Relaxed structures from a DFT study of atomic H adsorbed on Mo(110) precovered with 11.4 H per nm²

They can include metastable forms and reference structures, such as a clean host or a free molecule. Learned potentials proposed many of the starting structures, and made any amorphous part.

A slab (H20Mo100), relaxed in rev-vdW-DF2 with the first 50 atoms held:
120
Lattice="13.6343 0 0 -4.5448 12.8545 0 0 0 22.5" pbc="T T F"
Mo 0 0 6
Mo 2.727 0 6
Mo 5.454 0 6
Mo 8.181 0 6
Mo 10.907 0 6
Mo -0.909 2.571 6
Mo 1.818 2.571 6
Mo 4.545 2.571 6
Mo 7.272 2.571 6
Mo 9.998 2.571 6
Mo -1.818 5.142 6
Mo 0.909 5.142 6
Mo 3.636 5.142 6
Mo 6.363 5.142 6
Mo 9.089 5.142 6
Mo -2.727 7.713 6
Mo 0 7.713 6
Mo 2.727 7.713 6
Mo 5.454 7.713 6
Mo 8.181 7.713 6
Mo -3.636 10.284 6
Mo -0.909 10.284 6
Mo 1.818 10.284 6
Mo 4.545 10.284 6
Mo 7.272 10.284 6
Mo 0.909 1.286 8.226
Mo 3.636 1.286 8.226
Mo 6.363 1.286 8.226
Mo 9.089 1.286 8.226
Mo 11.816 1.286 8.226
Mo 0 3.856 8.226
Mo 2.727 3.856 8.226
Mo 5.454 3.856 8.226
Mo 8.181 3.856 8.226
Mo 10.907 3.856 8.226
Mo -0.909 6.427 8.226
Mo 1.818 6.427 8.226
Mo 4.545 6.427 8.226
Mo 7.272 6.427 8.226
Mo 9.999 6.427 8.226
Mo -1.818 8.998 8.226
Mo 0.909 8.998 8.226
Mo 3.636 8.998 8.226
Mo 6.363 8.998 8.226
Mo 9.089 8.998 8.226
Mo -2.727 11.569 8.226
Mo 0 11.569 8.226
Mo 2.727 11.569 8.226
Mo 5.454 11.569 8.226
Mo 8.181 11.569 8.226
Mo 1.826 2.566 10.444
Mo -1.809 5.13 10.444
Mo 0.918 5.134 10.448
Mo 3.642 5.136 10.448
Mo 6.369 5.134 10.44
Mo 9.099 5.134 10.447
Mo 5.471 7.707 10.45
Mo 4.555 10.277 10.448
Mo -4.54 12.847 10.448
Mo -1.809 12.849 10.445
Mo 3.644 12.853 10.448
Mo -0.903 2.568 10.459
Mo 4.539 2.57 10.459
Mo 7.276 2.574 10.458
Mo 10.004 2.569 10.457
Mo -2.724 7.709 10.455
Mo 0.008 7.707 10.45
Mo 2.728 7.713 10.457
Mo 8.186 7.708 10.455
Mo -3.63 10.287 10.454
Mo -0.896 10.276 10.451
Mo 1.827 10.277 10.452
Mo 7.279 10.278 10.453
Mo 0.92 12.847 10.451
Mo 6.364 12.851 10.454
Mo 0.969 1.242 12.618
Mo 6.398 1.248 12.648
Mo 9.13 1.248 12.646
Mo 3.652 1.266 12.612
Mo 0.028 3.838 12.604
Mo 5.483 3.847 12.621
Mo 8.188 3.858 12.614
Mo -0.841 6.386 12.621
Mo 1.847 6.393 12.621
Mo 4.606 6.386 12.616
Mo 7.322 6.4 12.591
Mo 10.034 6.408 12.605
Mo -1.769 8.969 12.646
Mo 3.675 8.983 12.616
Mo -2.693 11.542 12.605
Mo 2.784 11.523 12.618
Mo 5.488 11.544 12.604
Mo 8.237 11.543 12.644
Mo 0.022 11.558 12.639
Mo 11.856 1.263 12.654
Mo 2.755 3.836 12.663
Mo 10.917 3.844 12.65
Mo 0.964 8.965 12.655
Mo 6.384 8.984 12.659
Mo 9.129 8.957 12.662
H 7.671 0.34 13.738
H 4.92 0.36 13.729
H 10.405 0.356 13.735
H 13.147 0.353 13.734
H 1.316 2.931 13.719
H 4.054 2.921 13.716
H 6.766 2.937 13.713
H 9.476 2.945 13.713
H 12.218 2.932 13.718
H 3.129 5.482 13.736
H 11.306 5.501 13.722
H -0.483 8.063 13.737
H 2.247 8.052 13.72
H 4.955 8.071 13.728
H 7.678 8.055 13.732
H 10.424 8.062 13.731
H 1.329 10.636 13.715
H 6.764 10.643 13.722
H 9.496 10.629 13.735
H -1.415 10.65 13.727

A slab (H20Mo100), relaxed in rev-vdW-DF2 with the first 50 atoms held:
120
Lattice="13.6343 0 0 -4.5448 12.8545 0 0 0 22.5" pbc="T T F"
Mo 0 0 6
Mo 2.727 0 6
Mo 5.454 0 6
Mo 8.181 0 6
Mo 10.907 0 6
Mo -0.909 2.571 6
Mo 1.818 2.571 6
Mo 4.545 2.571 6
Mo 7.272 2.571 6
Mo 9.998 2.571 6
Mo -1.818 5.142 6
Mo 0.909 5.142 6
Mo 3.636 5.142 6
Mo 6.363 5.142 6
Mo 9.089 5.142 6
Mo -2.727 7.713 6
Mo 0 7.713 6
Mo 2.727 7.713 6
Mo 5.454 7.713 6
Mo 8.181 7.713 6
Mo -3.636 10.284 6
Mo -0.909 10.284 6
Mo 1.818 10.284 6
Mo 4.545 10.284 6
Mo 7.272 10.284 6
Mo 0.909 1.286 8.226
Mo 3.636 1.286 8.226
Mo 6.363 1.286 8.226
Mo 9.089 1.286 8.226
Mo 11.816 1.286 8.226
Mo 0 3.856 8.226
Mo 2.727 3.856 8.226
Mo 5.454 3.856 8.226
Mo 8.181 3.856 8.226
Mo 10.907 3.856 8.226
Mo -0.909 6.427 8.226
Mo 1.818 6.427 8.226
Mo 4.545 6.427 8.226
Mo 7.272 6.427 8.226
Mo 9.999 6.427 8.226
Mo -1.818 8.998 8.226
Mo 0.909 8.998 8.226
Mo 3.636 8.998 8.226
Mo 6.363 8.998 8.226
Mo 9.089 8.998 8.226
Mo -2.727 11.569 8.226
Mo 0 11.569 8.226
Mo 2.727 11.569 8.226
Mo 5.454 11.569 8.226
Mo 8.181 11.569 8.226
Mo 1.83 2.569 10.444
Mo 10.011 2.564 10.445
Mo -1.807 5.133 10.445
Mo 0.916 5.134 10.447
Mo 6.374 5.13 10.445
Mo 2.731 7.704 10.45
Mo 8.196 7.706 10.445
Mo 4.554 10.283 10.45
Mo -4.538 12.844 10.444
Mo -1.809 12.849 10.445
Mo 6.373 12.851 10.447
Mo -0.905 2.568 10.46
Mo 4.543 2.564 10.461
Mo 7.278 2.569 10.457
Mo 3.646 5.144 10.454
Mo 9.101 5.134 10.455
Mo -2.722 7.708 10.457
Mo 0.012 7.71 10.45
Mo 5.467 7.704 10.453
Mo -3.629 10.288 10.461
Mo -0.897 10.277 10.45
Mo 1.827 10.277 10.461
Mo 7.273 10.274 10.454
Mo 0.92 12.846 10.45
Mo 3.643 12.845 10.45
Mo 0.973 1.24 12.612
Mo 9.157 1.24 12.619
Mo 3.659 1.268 12.608
Mo 6.407 1.251 12.649
Mo 11.832 1.262 12.618
Mo 8.219 3.836 12.608
Mo 0.028 3.851 12.618
Mo -0.843 6.381 12.619
Mo 1.864 6.395 12.611
Mo 4.58 6.408 12.609
Mo 7.315 6.398 12.621
Mo 10.032 6.4 12.608
Mo -1.77 8.97 12.649
Mo 0.957 8.964 12.648
Mo 3.7 8.954 12.634
Mo 6.394 8.972 12.609
Mo 2.776 11.537 12.648
Mo 5.5 11.538 12.611
Mo -2.702 11.554 12.608
Mo 0.021 11.556 12.635
Mo 2.74 3.828 12.662
Mo 5.505 3.829 12.653
Mo 10.934 3.839 12.662
Mo 9.133 8.96 12.653
Mo 8.212 11.567 12.662
H 7.696 0.346 13.735
H 4.928 0.358 13.723
H 13.116 0.362 13.736
H 1.304 2.939 13.736
H 4.051 2.926 13.719
H 6.782 2.922 13.729
H 9.501 2.93 13.726
H 12.237 2.917 13.71
H 3.126 5.48 13.72
H 5.86 5.516 13.729
H 11.313 5.492 13.726
H -0.487 8.055 13.735
H 2.252 8.059 13.727
H 7.661 8.063 13.729
H 10.414 8.058 13.73
H 1.322 10.635 13.707
H 4.061 10.617 13.727
H 9.5 10.631 13.719
H -1.421 10.661 13.723
H 6.783 10.652 13.72

A slab (H20Mo100), relaxed in rev-vdW-DF2 with the first 50 atoms held:
120
Lattice="13.6343 0 0 -4.5448 12.8545 0 0 0 22.5" pbc="T T F"
Mo 0 0 6
Mo 2.727 0 6
Mo 5.454 0 6
Mo 8.181 0 6
Mo 10.907 0 6
Mo -0.909 2.571 6
Mo 1.818 2.571 6
Mo 4.545 2.571 6
Mo 7.272 2.571 6
Mo 9.998 2.571 6
Mo -1.818 5.142 6
Mo 0.909 5.142 6
Mo 3.636 5.142 6
Mo 6.363 5.142 6
Mo 9.089 5.142 6
Mo -2.727 7.713 6
Mo 0 7.713 6
Mo 2.727 7.713 6
Mo 5.454 7.713 6
Mo 8.181 7.713 6
Mo -3.636 10.284 6
Mo -0.909 10.284 6
Mo 1.818 10.284 6
Mo 4.545 10.284 6
Mo 7.272 10.284 6
Mo 0.909 1.286 8.226
Mo 3.636 1.286 8.226
Mo 6.363 1.286 8.226
Mo 9.089 1.286 8.226
Mo 11.816 1.286 8.226
Mo 0 3.856 8.226
Mo 2.727 3.856 8.226
Mo 5.454 3.856 8.226
Mo 8.181 3.856 8.226
Mo 10.907 3.856 8.226
Mo -0.909 6.427 8.226
Mo 1.818 6.427 8.226
Mo 4.545 6.427 8.226
Mo 7.272 6.427 8.226
Mo 9.999 6.427 8.226
Mo -1.818 8.998 8.226
Mo 0.909 8.998 8.226
Mo 3.636 8.998 8.226
Mo 6.363 8.998 8.226
Mo 9.089 8.998 8.226
Mo -2.727 11.569 8.226
Mo 0 11.569 8.226
Mo 2.727 11.569 8.226
Mo 5.454 11.569 8.226
Mo 8.181 11.569 8.226
Mo 8.188 0.001 10.447
Mo 1.825 2.572 10.448
Mo 10.006 2.569 10.449
Mo 3.644 5.14 10.449
Mo 9.097 5.143 10.448
Mo -2.719 7.711 10.449
Mo 2.734 7.714 10.448
Mo -3.629 10.285 10.448
Mo 4.553 10.282 10.449
Mo -1.81 12.853 10.449
Mo -0.9 2.56 10.455
Mo 4.549 2.566 10.452
Mo 7.278 2.562 10.454
Mo -1.813 5.137 10.452
Mo 0.915 5.133 10.454
Mo 6.372 5.131 10.454
Mo 0.009 7.702 10.454
Mo 5.458 7.708 10.452
Mo 8.186 7.704 10.454
Mo -0.904 10.279 10.452
Mo 1.824 10.275 10.454
Mo 7.28 10.273 10.454
Mo -4.539 12.846 10.454
Mo 0.918 12.844 10.454
Mo 6.367 12.85 10.452
Mo 0.959 1.233 12.628
Mo 3.659 1.259 12.603
Mo 6.427 1.261 12.638
Mo 9.131 1.253 12.619
Mo 0.064 3.832 12.639
Mo 2.768 3.824 12.619
Mo 8.23 3.804 12.628
Mo 10.93 3.829 12.603
Mo 1.868 6.375 12.628
Mo 4.568 6.401 12.603
Mo 7.335 6.403 12.639
Mo 10.04 6.395 12.62
Mo 9.139 8.946 12.628
Mo -1.795 8.971 12.603
Mo 0.973 8.973 12.639
Mo 3.677 8.966 12.62
Mo -2.686 11.537 12.619
Mo 2.777 11.517 12.628
Mo 5.477 11.542 12.603
Mo 8.245 11.544 12.638
Mo 11.835 1.29 12.657
Mo 5.473 3.861 12.657
Mo -0.89 6.432 12.657
Mo 6.382 9.003 12.657
Mo 0.019 11.574 12.658
H 7.691 0.329 13.721
H 4.938 0.38 13.727
H 10.407 0.359 13.722
H 13.136 0.363 13.733
H 1.328 2.899 13.721
H 4.044 2.931 13.722
H 6.773 2.935 13.734
H 12.21 2.951 13.727
H 0.41 5.506 13.734
H 5.847 5.522 13.727
H 8.6 5.47 13.72
H 11.316 5.501 13.721
H 2.237 8.041 13.72
H -0.515 8.093 13.727
H 4.953 8.072 13.722
H 7.683 8.077 13.733
H -1.41 10.643 13.722
H 1.32 10.647 13.733
H 9.509 10.611 13.721
H 6.756 10.664 13.728

A slab (H20Mo100), relaxed in rev-vdW-DF2 with the first 50 atoms held:
120
Lattice="13.6343 0 0 -4.5448 12.8545 0 0 0 22.5" pbc="T T F"
Mo 0 0 6
Mo 2.727 0 6
Mo 5.454 0 6
Mo 8.181 0 6
Mo 10.907 0 6
Mo -0.909 2.571 6
Mo 1.818 2.571 6
Mo 4.545 2.571 6
Mo 7.272 2.571 6
Mo 9.998 2.571 6
Mo -1.818 5.142 6
Mo 0.909 5.142 6
Mo 3.636 5.142 6
Mo 6.363 5.142 6
Mo 9.089 5.142 6
Mo -2.727 7.713 6
Mo 0 7.713 6
Mo 2.727 7.713 6
Mo 5.454 7.713 6
Mo 8.181 7.713 6
Mo -3.636 10.284 6
Mo -0.909 10.284 6
Mo 1.818 10.284 6
Mo 4.545 10.284 6
Mo 7.272 10.284 6
Mo 0.909 1.286 8.226
Mo 3.636 1.286 8.226
Mo 6.363 1.286 8.226
Mo 9.089 1.286 8.226
Mo 11.816 1.286 8.226
Mo 0 3.856 8.226
Mo 2.727 3.856 8.226
Mo 5.454 3.856 8.226
Mo 8.181 3.856 8.226
Mo 10.907 3.856 8.226
Mo -0.909 6.427 8.226
Mo 1.818 6.427 8.226
Mo 4.545 6.427 8.226
Mo 7.272 6.427 8.226
Mo 9.999 6.427 8.226
Mo -1.818 8.998 8.226
Mo 0.909 8.998 8.226
Mo 3.636 8.998 8.226
Mo 6.363 8.998 8.226
Mo 9.089 8.998 8.226
Mo -2.727 11.569 8.226
Mo 0 11.569 8.226
Mo 2.727 11.569 8.226
Mo 5.454 11.569 8.226
Mo 8.181 11.569 8.226
Mo 0.008 -0.001 10.449
Mo 0.916 5.139 10.447
Mo 9.1 5.135 10.447
Mo 0.007 7.711 10.448
Mo 8.193 7.708 10.445
Mo 1.829 10.282 10.449
Mo 7.281 10.285 10.45
Mo -1.812 12.846 10.443
Mo 0.916 12.848 10.444
Mo 6.37 12.845 10.447
Mo -0.901 2.573 10.451
Mo 1.824 2.566 10.453
Mo 4.548 2.567 10.452
Mo 7.266 2.571 10.455
Mo 10.005 2.562 10.454
Mo -1.811 5.132 10.45
Mo 3.642 5.132 10.454
Mo 6.368 5.143 10.451
Mo -2.722 7.705 10.457
Mo 2.731 7.708 10.456
Mo 5.465 7.701 10.451
Mo -3.635 10.281 10.453
Mo -0.906 10.285 10.459
Mo 4.552 10.274 10.46
Mo 3.644 12.847 10.452
Mo 3.699 1.249 12.611
Mo 11.87 1.241 12.625
Mo 0.932 1.259 12.608
Mo 6.387 1.254 12.617
Mo 9.137 1.258 12.64
Mo 0.027 3.834 12.612
Mo 8.214 3.837 12.611
Mo -0.853 6.39 12.62
Mo 1.848 6.401 12.609
Mo 4.612 6.395 12.643
Mo 7.326 6.382 12.6
Mo 10.003 6.42 12.616
Mo 6.415 8.941 12.626
Mo 0.951 8.951 12.646
Mo 3.683 8.982 12.645
Mo 9.123 8.976 12.607
Mo 5.511 11.536 12.64
Mo 8.222 11.542 12.616
Mo 0.024 11.551 12.598
Mo 2.741 11.556 12.642
Mo 5.492 3.804 12.663
Mo 2.742 3.86 12.653
Mo 10.929 3.851 12.653
Mo -1.775 8.978 12.658
Mo -2.701 11.568 12.664
H 2.21 0.374 13.735
H 7.659 0.353 13.726
H 10.41 0.359 13.744
H 1.31 2.941 13.712
H 4.035 2.925 13.732
H 6.785 2.908 13.724
H 12.225 2.91 13.709
H 9.489 2.951 13.73
H 3.126 5.513 13.732
H 5.887 5.475 13.729
H 11.311 5.504 13.714
H -0.502 8.057 13.743
H 2.237 8.066 13.727
H 4.964 8.067 13.739
H 10.387 8.081 13.726
H 1.303 10.647 13.707
H 6.797 10.606 13.712
H -1.414 10.65 13.734
H 4.045 10.65 13.718
H 9.5 10.65 13.723

A slab (H21Mo100), relaxed in rev-vdW-DF2 with the first 50 atoms held:
121
Lattice="13.6343 0 0 -4.5448 12.8545 0 0 0 20" pbc="T T F"
Mo 0 0 6
Mo 2.727 0 6
Mo 5.454 0 6
Mo 8.181 0 6
Mo 10.907 0 6
Mo -0.909 2.571 6
Mo 1.818 2.571 6
Mo 4.545 2.571 6
Mo 7.272 2.571 6
Mo 9.998 2.571 6
Mo -1.818 5.142 6
Mo 0.909 5.142 6
Mo 3.636 5.142 6
Mo 6.363 5.142 6
Mo 9.089 5.142 6
Mo -2.727 7.713 6
Mo 0 7.713 6
Mo 2.727 7.713 6
Mo 5.454 7.713 6
Mo 8.181 7.713 6
Mo -3.636 10.284 6
Mo -0.909 10.284 6
Mo 1.818 10.284 6
Mo 4.545 10.284 6
Mo 7.272 10.284 6
Mo 0.909 1.286 8.226
Mo 3.636 1.286 8.226
Mo 6.363 1.286 8.226
Mo 9.089 1.286 8.226
Mo 11.816 1.286 8.226
Mo 0 3.856 8.226
Mo 2.727 3.856 8.226
Mo 5.454 3.856 8.226
Mo 8.181 3.856 8.226
Mo 10.907 3.856 8.226
Mo -0.909 6.427 8.226
Mo 1.818 6.427 8.226
Mo 4.545 6.427 8.226
Mo 7.272 6.427 8.226
Mo 9.999 6.427 8.226
Mo -1.818 8.998 8.226
Mo 0.909 8.998 8.226
Mo 3.636 8.998 8.226
Mo 6.363 8.998 8.226
Mo 9.089 8.998 8.226
Mo -2.727 11.569 8.226
Mo 0 11.569 8.226
Mo 2.727 11.569 8.226
Mo 5.454 11.569 8.226
Mo 8.181 11.569 8.226
Mo 1.829 2.563 10.445
Mo -1.807 5.13 10.448
Mo 0.92 5.132 10.449
Mo 3.643 5.136 10.447
Mo 6.371 5.136 10.443
Mo 9.101 5.133 10.45
Mo 0.011 7.705 10.449
Mo 5.467 7.71 10.445
Mo 4.556 10.277 10.446
Mo -4.538 12.845 10.449
Mo -1.806 12.847 10.445
Mo 3.647 12.85 10.446
Mo -0.901 2.566 10.454
Mo 4.546 2.571 10.458
Mo 7.282 2.565 10.451
Mo 10.005 2.567 10.459
Mo -2.717 7.705 10.454
Mo 2.729 7.712 10.456
Mo 8.184 7.706 10.457
Mo -3.629 10.281 10.453
Mo -0.895 10.274 10.452
Mo 1.827 10.277 10.454
Mo 7.281 10.277 10.451
Mo 0.921 12.845 10.452
Mo 6.366 12.849 10.454
Mo 0.973 1.239 12.618
Mo 9.136 1.25 12.647
Mo 3.655 1.262 12.613
Mo 6.409 1.253 12.636
Mo 0.042 3.829 12.605
Mo 5.482 3.849 12.618
Mo 8.198 3.842 12.642
Mo 10.954 3.823 12.645
Mo -0.838 6.38 12.621
Mo 1.848 6.393 12.62
Mo 4.606 6.383 12.619
Mo 7.297 6.406 12.601
Mo 10.049 6.397 12.638
Mo -1.77 8.957 12.637
Mo 3.675 8.981 12.618
Mo -2.687 11.542 12.605
Mo 2.785 11.521 12.617
Mo 5.487 11.541 12.6
Mo 8.239 11.54 12.645
Mo 0.02 11.556 12.646
Mo 11.861 1.254 12.657
Mo 2.76 3.835 12.664
Mo 0.966 8.965 12.655
Mo 6.385 8.981 12.654
Mo 9.129 8.964 12.653
H 7.678 0.342 13.73
H 10.415 0.345 13.73
H 13.154 0.349 13.739
H 4.935 0.358 13.719
H 1.326 2.924 13.725
H 4.056 2.917 13.716
H 6.762 2.947 13.722
H 9.496 2.926 13.715
H 12.235 2.92 13.728
H 3.13 5.484 13.736
H 8.573 5.498 13.711
H 11.333 5.49 13.727
H 2.249 8.049 13.719
H -0.482 8.053 13.73
H 4.955 8.074 13.731
H 7.678 8.068 13.723
H 10.415 8.061 13.733
H -1.41 10.641 13.72
H 1.329 10.635 13.72
H 6.762 10.641 13.717
H 9.501 10.632 13.735

A slab (H21Mo100), relaxed in rev-vdW-DF2 with the first 50 atoms held:
121
Lattice="13.6343 0 0 -4.5448 12.8545 0 0 0 20" pbc="T T F"
Mo 0 0 6
Mo 2.727 0 6
Mo 5.454 0 6
Mo 8.181 0 6
Mo 10.907 0 6
Mo -0.909 2.571 6
Mo 1.818 2.571 6
Mo 4.545 2.571 6
Mo 7.272 2.571 6
Mo 9.998 2.571 6
Mo -1.818 5.142 6
Mo 0.909 5.142 6
Mo 3.636 5.142 6
Mo 6.363 5.142 6
Mo 9.089 5.142 6
Mo -2.727 7.713 6
Mo 0 7.713 6
Mo 2.727 7.713 6
Mo 5.454 7.713 6
Mo 8.181 7.713 6
Mo -3.636 10.284 6
Mo -0.909 10.284 6
Mo 1.818 10.284 6
Mo 4.545 10.284 6
Mo 7.272 10.284 6
Mo 0.909 1.286 8.226
Mo 3.636 1.286 8.226
Mo 6.363 1.286 8.226
Mo 9.089 1.286 8.226
Mo 11.816 1.286 8.226
Mo 0 3.856 8.226
Mo 2.727 3.856 8.226
Mo 5.454 3.856 8.226
Mo 8.181 3.856 8.226
Mo 10.907 3.856 8.226
Mo -0.909 6.427 8.226
Mo 1.818 6.427 8.226
Mo 4.545 6.427 8.226
Mo 7.272 6.427 8.226
Mo 9.999 6.427 8.226
Mo -1.818 8.998 8.226
Mo 0.909 8.998 8.226
Mo 3.636 8.998 8.226
Mo 6.363 8.998 8.226
Mo 9.089 8.998 8.226
Mo -2.727 11.569 8.226
Mo 0 11.569 8.226
Mo 2.727 11.569 8.226
Mo 5.454 11.569 8.226
Mo 8.181 11.569 8.226
Mo 1.828 2.563 10.448
Mo 10.01 2.564 10.448
Mo 0.918 5.14 10.448
Mo 6.369 5.134 10.447
Mo 9.099 5.135 10.445
Mo 8.188 7.707 10.446
Mo -3.628 10.279 10.45
Mo -0.901 10.275 10.441
Mo 1.826 10.277 10.444
Mo 4.554 10.276 10.447
Mo -1.799 12.848 10.449
Mo -0.9 2.561 10.451
Mo 4.551 2.566 10.454
Mo 7.276 2.576 10.453
Mo -1.806 5.133 10.451
Mo 3.637 5.139 10.454
Mo 0.006 7.716 10.457
Mo 2.736 7.713 10.456
Mo 5.463 7.705 10.457
Mo 10.902 7.711 10.456
Mo 7.28 10.276 10.453
Mo 6.368 12.848 10.453
Mo -4.537 12.852 10.454
Mo 0.912 12.851 10.454
Mo 3.635 12.853 10.452
Mo 0.946 1.265 12.608
Mo 9.136 1.258 12.644
Mo 11.871 1.259 12.644
Mo 0.059 3.812 12.621
Mo 2.759 3.831 12.609
Mo 5.509 3.83 12.643
Mo 8.213 3.827 12.603
Mo 10.929 3.843 12.639
Mo 1.86 6.388 12.645
Mo 4.592 6.411 12.646
Mo 7.337 6.384 12.618
Mo 10.024 6.399 12.614
Mo -1.777 8.982 12.623
Mo 0.916 8.999 12.613
Mo 3.641 8.99 12.642
Mo 6.404 8.963 12.631
Mo -2.664 11.526 12.615
Mo 0.052 11.542 12.591
Mo 5.505 11.543 12.639
Mo 8.224 11.525 12.648
Mo 2.759 11.552 12.601
Mo 6.401 1.244 12.663
Mo 3.656 1.274 12.659
Mo -0.872 6.386 12.65
Mo 9.146 8.956 12.657
H 4.948 0.344 13.733
H 13.148 0.338 13.718
H 2.226 0.352 13.723
H 7.695 0.351 13.731
H 10.417 0.365 13.733
H 4.035 2.932 13.726
H 6.767 2.918 13.737
H 9.489 2.937 13.726
H 12.238 2.925 13.714
H 0.402 5.48 13.742
H 3.144 5.493 13.724
H 5.881 5.498 13.728
H 11.288 5.498 13.737
H -0.5 8.071 13.718
H 2.203 8.081 13.709
H 4.944 8.083 13.719
H 7.695 8.051 13.722
H 10.431 8.052 13.724
H 6.768 10.633 13.74
H 9.52 10.617 13.734
H 4.02 10.651 13.718

A slab (H21Mo100), relaxed in rev-vdW-DF2 with the first 50 atoms held:
121
Lattice="13.6343 0 0 -4.5448 12.8545 0 0 0 20" pbc="T T F"
Mo 0 0 6
Mo 2.727 0 6
Mo 5.454 0 6
Mo 8.181 0 6
Mo 10.907 0 6
Mo -0.909 2.571 6
Mo 1.818 2.571 6
Mo 4.545 2.571 6
Mo 7.272 2.571 6
Mo 9.998 2.571 6
Mo -1.818 5.142 6
Mo 0.909 5.142 6
Mo 3.636 5.142 6
Mo 6.363 5.142 6
Mo 9.089 5.142 6
Mo -2.727 7.713 6
Mo 0 7.713 6
Mo 2.727 7.713 6
Mo 5.454 7.713 6
Mo 8.181 7.713 6
Mo -3.636 10.284 6
Mo -0.909 10.284 6
Mo 1.818 10.284 6
Mo 4.545 10.284 6
Mo 7.272 10.284 6
Mo 0.909 1.286 8.226
Mo 3.636 1.286 8.226
Mo 6.363 1.286 8.226
Mo 9.089 1.286 8.226
Mo 11.816 1.286 8.226
Mo 0 3.856 8.226
Mo 2.727 3.856 8.226
Mo 5.454 3.856 8.226
Mo 8.181 3.856 8.226
Mo 10.907 3.856 8.226
Mo -0.909 6.427 8.226
Mo 1.818 6.427 8.226
Mo 4.545 6.427 8.226
Mo 7.272 6.427 8.226
Mo 9.999 6.427 8.226
Mo -1.818 8.998 8.226
Mo 0.909 8.998 8.226
Mo 3.636 8.998 8.226
Mo 6.363 8.998 8.226
Mo 9.089 8.998 8.226
Mo -2.727 11.569 8.226
Mo 0 11.569 8.226
Mo 2.727 11.569 8.226
Mo 5.454 11.569 8.226
Mo 8.181 11.569 8.226
Mo 1.828 2.563 10.447
Mo -1.81 5.135 10.449
Mo 3.643 5.14 10.449
Mo 6.37 5.138 10.444
Mo 9.097 5.135 10.447
Mo 5.465 7.712 10.448
Mo -0.899 10.272 10.444
Mo 1.825 10.275 10.45
Mo 4.552 10.276 10.446
Mo -4.536 12.845 10.448
Mo -1.803 12.844 10.45
Mo -0.897 2.562 10.451
Mo 4.545 2.572 10.458
Mo 7.281 2.571 10.454
Mo 10.007 2.57 10.456
Mo 0.918 5.136 10.453
Mo 0.002 7.71 10.454
Mo 2.737 7.712 10.456
Mo 8.18 7.709 10.454
Mo 10.908 7.707 10.452
Mo -3.631 10.283 10.454
Mo 7.277 10.279 10.451
Mo 0.925 12.847 10.451
Mo 3.638 12.852 10.451
Mo 6.364 12.852 10.454
Mo 0.976 1.24 12.616
Mo 6.416 1.24 12.647
Mo 3.663 1.255 12.618
Mo 11.866 1.261 12.649
Mo 0.053 3.821 12.632
Mo 5.491 3.844 12.618
Mo 8.194 3.845 12.644
Mo 10.948 3.82 12.627
Mo 1.855 6.383 12.649
Mo 4.601 6.389 12.618
Mo 7.296 6.411 12.599
Mo 10.045 6.402 12.636
Mo -1.767 8.959 12.645
Mo 0.943 8.977 12.606
Mo 3.642 9.003 12.617
Mo -2.686 11.541 12.606
Mo 0.032 11.549 12.626
Mo 2.779 11.53 12.6
Mo 8.236 11.539 12.646
Mo 5.485 11.551 12.601
Mo 9.141 1.261 12.655
Mo 2.79 3.817 12.658
Mo -0.868 6.387 12.65
Mo 6.374 8.986 12.651
Mo 9.123 8.968 12.654
H 4.946 0.341 13.727
H 7.69 0.339 13.737
H 10.426 0.349 13.726
H 13.159 0.355 13.732
H 1.34 2.904 13.723
H 4.07 2.91 13.729
H 6.763 2.935 13.727
H 9.488 2.937 13.726
H 12.234 2.928 13.723
H 0.406 5.485 13.748
H 3.148 5.485 13.739
H 8.568 5.506 13.711
H 11.303 5.493 13.735
H -0.49 8.059 13.726
H 2.219 8.062 13.705
H 4.937 8.078 13.715
H 7.668 8.077 13.722
H 10.411 8.069 13.734
H -1.398 10.639 13.72
H 6.749 10.649 13.721
H 9.497 10.633 13.74
